Relaxed surfaces of Fe5GeB2 (I4/mcm)

Miller indices refer to the conventional cell with roughly a = 5.6 Å, c = 10.5 Å. A slab's termination, or an adsorbate's site, needn't be the most stable one. Unless it was free, the lattice is the bulk crystal's, which may come from another functional.

A (100) slab (16 B, 40 Fe and 8 Ge atoms, net moment 100.2 μB), relaxed in r2SCAN:
64
Lattice="5.5941 0 0 0 10.4956 0 0 0 24.393" pbc="T T F"
Fe 0.686 1.57 7.321
Fe 4.908 3.678 7.321
Fe 4.908 6.818 7.321
Fe 0.686 8.926 7.321
B 4.957 0 7.539
Ge 2.797 2.624 7.539
B 0.637 5.248 7.539
Ge 2.797 7.872 7.539
Fe 2.801 0 7.943
Fe 2.793 5.248 7.943
B 0.673 0 8.737
B 4.921 5.248 8.737
Fe 4.531 1.422 8.992
Fe 1.063 3.825 8.992
Fe 1.063 6.67 8.992
Fe 4.531 9.073 8.992
Fe 1.92 1.475 9.793
Fe 3.674 3.773 9.793
Fe 3.674 6.723 9.793
Fe 1.92 9.021 9.793
B 3.426 0 10.17
B 2.168 5.248 10.17
Fe 0.015 0 10.813
Ge 0 2.624 10.798
Fe 5.579 5.248 10.813
Ge 0 7.872 10.798
B 2.138 0 11.439
B 3.456 5.248 11.439
Fe 3.737 1.412 11.741
Fe 1.857 3.836 11.741
Fe 1.857 6.659 11.741
Fe 3.737 9.084 11.741
Fe 0.94 1.412 12.652
Fe 4.654 3.836 12.652
Fe 4.654 6.659 12.652
Fe 0.94 9.084 12.652
B 4.936 0 12.954
B 0.659 5.248 12.954
Fe 2.812 0 13.58
Ge 2.797 2.624 13.595
Fe 2.782 5.248 13.58
Ge 2.797 7.872 13.595
B 0.629 0 14.223
B 4.965 5.248 14.223
Fe 4.717 1.475 14.6
Fe 0.877 3.773 14.6
Fe 0.877 6.723 14.6
Fe 4.717 9.021 14.6
Fe 1.734 1.422 15.401
Fe 3.86 3.825 15.401
Fe 3.86 6.67 15.401
Fe 1.734 9.073 15.401
B 3.47 0 15.656
B 2.124 5.248 15.656
Fe 0.004 0 16.45
Fe 5.59 5.248 16.45
B 2.16 0 16.854
Ge 0 2.624 16.854
B 3.434 5.248 16.854
Ge 0 7.872 16.854
Fe 3.483 1.57 17.071
Fe 2.111 3.678 17.071
Fe 2.111 6.818 17.071
Fe 3.483 8.926 17.071

A (100) slab with F added as an adsorbate (32 B, 1 F, 80 Fe and 16 Ge atoms, net moment 199.7 μB), relaxed in r2SCAN with the first 64 atoms held:
129
Lattice="-11.1882 0 0 -5.5941 -10.4956 0 0 0 24.393" pbc="T T F"
Fe -10.502 -8.926 6.071
Fe -4.908 -8.926 6.071
Fe -11.874 -6.818 6.071
Fe -6.28 -6.818 6.071
Fe -11.874 -3.678 6.071
Fe -6.28 -3.678 6.071
Fe -10.502 -1.57 6.071
Fe -4.908 -1.57 6.071
Ge -13.985 -7.872 6.289
Ge -8.391 -7.872 6.289
B -10.552 -5.248 6.289
B -4.957 -5.248 6.289
Ge -8.391 -2.624 6.289
Ge -2.797 -2.624 6.289
B -6.231 0 6.289
B -0.637 0 6.289
Fe -8.395 -5.248 6.693
Fe -2.801 -5.248 6.693
Fe -8.387 0 6.693
Fe -2.793 0 6.693
B -11.861 -5.248 7.487
B -6.267 -5.248 7.487
B -10.515 0 7.487
B -4.921 0 7.487
Fe -12.251 -9.073 7.742
Fe -6.657 -9.073 7.742
Fe -10.125 -6.67 7.742
Fe -4.531 -6.67 7.742
Fe -10.125 -3.825 7.742
Fe -4.531 -3.825 7.742
Fe -6.657 -1.422 7.742
Fe -1.063 -1.422 7.742
Fe -14.862 -9.021 8.543
Fe -9.268 -9.021 8.543
Fe -13.108 -6.723 8.543
Fe -7.514 -6.723 8.543
Fe -13.108 -3.773 8.543
Fe -7.514 -3.773 8.543
Fe -9.268 -1.475 8.543
Fe -3.674 -1.475 8.543
B -9.02 -5.248 8.92
B -3.426 -5.248 8.92
B -7.762 0 8.92
B -2.168 0 8.92
Ge -11.188 -7.872 9.548
Ge -5.594 -7.872 9.548
Ge -11.188 -2.624 9.548
Ge -5.594 -2.624 9.548
Fe -11.203 -5.248 9.563
Fe -5.609 -5.248 9.563
Fe -11.173 0 9.563
Fe -5.579 0 9.563
B -13.327 -5.248 10.189
B -7.733 -5.248 10.189
B -9.05 0 10.189
B -3.456 0 10.189
Fe -13.045 -9.084 10.491
Fe -7.451 -9.084 10.491
Fe -9.331 -6.659 10.491
Fe -3.737 -6.659 10.491
Fe -9.331 -3.836 10.491
Fe -3.737 -3.836 10.491
Fe -7.451 -1.412 10.491
Fe -1.857 -1.412 10.491
Fe -15.837 -9.085 11.396
Fe -10.25 -9.085 11.402
Fe -12.134 -6.658 11.396
Fe -6.532 -6.658 11.402
Fe -12.131 -3.835 11.399
Fe -6.53 -3.837 11.406
Fe -10.245 -1.413 11.399
Fe -4.659 -1.411 11.406
B -11.848 -10.493 11.709
B -4.934 -5.25 11.709
B -10.533 -5.247 11.698
B -0.655 -0.001 11.698
Ge -8.391 -7.872 12.342
Fe -8.404 -5.247 12.328
Fe -2.817 -5.244 12.338
Ge -8.387 -2.627 12.344
Ge -2.802 -2.621 12.344
Fe -8.372 -0.004 12.338
Fe -2.784 -0.001 12.328
Ge -13.985 -7.872 12.354
B -16.15 -10.491 12.97
B -10.56 -10.494 12.98
B -11.821 -5.252 12.97
B -6.222 -5.25 12.98
Fe -6.473 -9.02 13.327
Fe -10.309 -6.723 13.327
Fe -10.314 -3.773 13.342
Fe -0.874 -1.475 13.342
Fe -12.078 -9.032 13.357
Fe -4.704 -6.711 13.358
Fe -4.723 -3.77 13.352
Fe -6.465 -1.478 13.352
Fe -15.032 -9.103 14.141
Fe -12.939 -6.64 14.142
Fe -12.91 -3.809 14.138
Fe -9.467 -1.439 14.138
Fe -9.456 -9.074 14.15
Fe -7.326 -6.669 14.15
Fe -7.333 -3.829 14.159
Fe -3.855 -1.419 14.159
B -13.32 -10.484 14.423
B -7.711 -10.49 14.401
B -9.071 -5.254 14.401
B -3.462 -5.259 14.423
Fe -16.774 -10.486 15.192
Fe -11.196 -5.257 15.192
Fe -5.58 -5.248 15.218
Fe -5.608 0 15.218
Ge -11.221 -7.872 15.528
Ge -5.561 -7.872 15.528
B -9.016 -10.481 15.602
B -7.766 -5.263 15.602
B -13.318 -5.218 15.596
Ge -11.188 -2.624 15.6
Ge -5.594 -2.624 15.602
B -9.058 -0.029 15.596
Fe -7.688 -8.906 15.803
Fe -9.093 -6.839 15.803
Fe -9.073 -3.673 15.821
Fe -3.492 -3.685 15.809
Fe -7.696 -1.562 15.809
Fe -2.114 -1.574 15.821
Fe -13.298 -9.036 15.988
Fe -14.674 -6.705 15.989
F -13.986 -7.871 17.38

A (100) slab (32 B, 80 Fe and 16 Ge atoms, net moment 199.8 μB), relaxed in r2SCAN with the first 64 atoms held:
128
Lattice="-11.1882 0 0 -5.5941 -10.4956 0 0 0 24.393" pbc="T T F"
Fe -10.502 -8.926 6.071
Fe -4.908 -8.926 6.071
Fe -11.874 -6.818 6.071
Fe -6.28 -6.818 6.071
Fe -11.874 -3.678 6.071
Fe -6.28 -3.678 6.071
Fe -10.502 -1.57 6.071
Fe -4.908 -1.57 6.071
Ge -13.985 -7.872 6.289
Ge -8.391 -7.872 6.289
B -10.552 -5.248 6.289
B -4.957 -5.248 6.289
Ge -8.391 -2.624 6.289
Ge -2.797 -2.624 6.289
B -6.231 0 6.289
B -0.637 0 6.289
Fe -8.395 -5.248 6.693
Fe -2.801 -5.248 6.693
Fe -8.387 0 6.693
Fe -2.793 0 6.693
B -11.861 -5.248 7.487
B -6.267 -5.248 7.487
B -10.515 0 7.487
B -4.921 0 7.487
Fe -12.251 -9.073 7.742
Fe -6.657 -9.073 7.742
Fe -10.125 -6.67 7.742
Fe -4.531 -6.67 7.742
Fe -10.125 -3.825 7.742
Fe -4.531 -3.825 7.742
Fe -6.657 -1.422 7.742
Fe -1.063 -1.422 7.742
Fe -14.862 -9.021 8.543
Fe -9.268 -9.021 8.543
Fe -13.108 -6.723 8.543
Fe -7.514 -6.723 8.543
Fe -13.108 -3.773 8.543
Fe -7.514 -3.773 8.543
Fe -9.268 -1.475 8.543
Fe -3.674 -1.475 8.543
B -9.02 -5.248 8.92
B -3.426 -5.248 8.92
B -7.762 0 8.92
B -2.168 0 8.92
Ge -11.188 -7.872 9.548
Ge -5.594 -7.872 9.548
Ge -11.188 -2.624 9.548
Ge -5.594 -2.624 9.548
Fe -11.203 -5.248 9.563
Fe -5.609 -5.248 9.563
Fe -11.173 0 9.563
Fe -5.579 0 9.563
B -13.327 -5.248 10.189
B -7.733 -5.248 10.189
B -9.05 0 10.189
B -3.456 0 10.189
Fe -13.045 -9.084 10.491
Fe -7.451 -9.084 10.491
Fe -9.331 -6.659 10.491
Fe -3.737 -6.659 10.491
Fe -9.331 -3.836 10.491
Fe -3.737 -3.836 10.491
Fe -7.451 -1.412 10.491
Fe -1.857 -1.412 10.491
Fe -15.842 -9.084 11.402
Fe -10.248 -9.084 11.402
Fe -12.128 -6.66 11.402
Fe -6.534 -6.659 11.402
Fe -12.128 -3.836 11.401
Fe -6.534 -3.836 11.403
Fe -10.248 -1.412 11.401
Fe -4.654 -1.411 11.403
B -10.529 -5.248 11.703
B -4.936 -5.248 11.705
B -6.252 0 11.705
B -0.659 0 11.703
Ge -13.985 -7.872 12.345
Ge -8.391 -7.872 12.344
Fe -8.405 -5.248 12.331
Fe -2.813 -5.247 12.331
Ge -8.39 -2.623 12.346
Ge -2.798 -2.625 12.346
Fe -8.375 -0.001 12.331
Fe -2.783 0 12.331
B -10.56 -10.494 12.974
B -11.816 -5.248 12.971
B -6.222 -5.249 12.974
B -10.56 0 12.971
Fe -6.471 -9.021 13.349
Fe -10.311 -6.722 13.349
Fe -10.31 -3.773 13.347
Fe -0.878 -1.475 13.347
Fe -12.065 -9.02 13.352
Fe -4.717 -6.723 13.352
Fe -4.719 -3.773 13.352
Fe -6.47 -1.474 13.352
Fe -15.051 -9.077 14.147
Fe -12.92 -6.666 14.148
Fe -12.919 -3.825 14.148
Fe -9.458 -1.422 14.149
Fe -9.454 -9.072 14.153
Fe -7.328 -6.672 14.153
Fe -7.327 -3.827 14.151
Fe -3.861 -1.421 14.151
B -9.064 -5.245 14.407
B -3.47 -5.247 14.407
B -7.718 0 14.407
B -2.124 -0.003 14.407
Fe -11.185 -10.493 15.204
Fe -5.597 -5.25 15.204
Fe -11.193 -5.245 15.199
Fe -11.184 -0.003 15.199
B -9.028 -10.494 15.605
Ge -11.197 -7.864 15.603
Ge -5.585 -7.879 15.603
B -7.755 -5.25 15.605
B -13.347 -5.245 15.603
Ge -11.188 -2.624 15.597
Ge -5.594 -2.624 15.606
B -9.029 -0.002 15.603
Fe -13.305 -8.927 15.818
Fe -7.702 -8.926 15.823
Fe -14.667 -6.815 15.819
Fe -9.079 -6.819 15.822
Fe -9.071 -3.672 15.82
Fe -3.487 -3.685 15.822
Fe -7.701 -1.561 15.822
Fe -2.117 -1.576 15.82
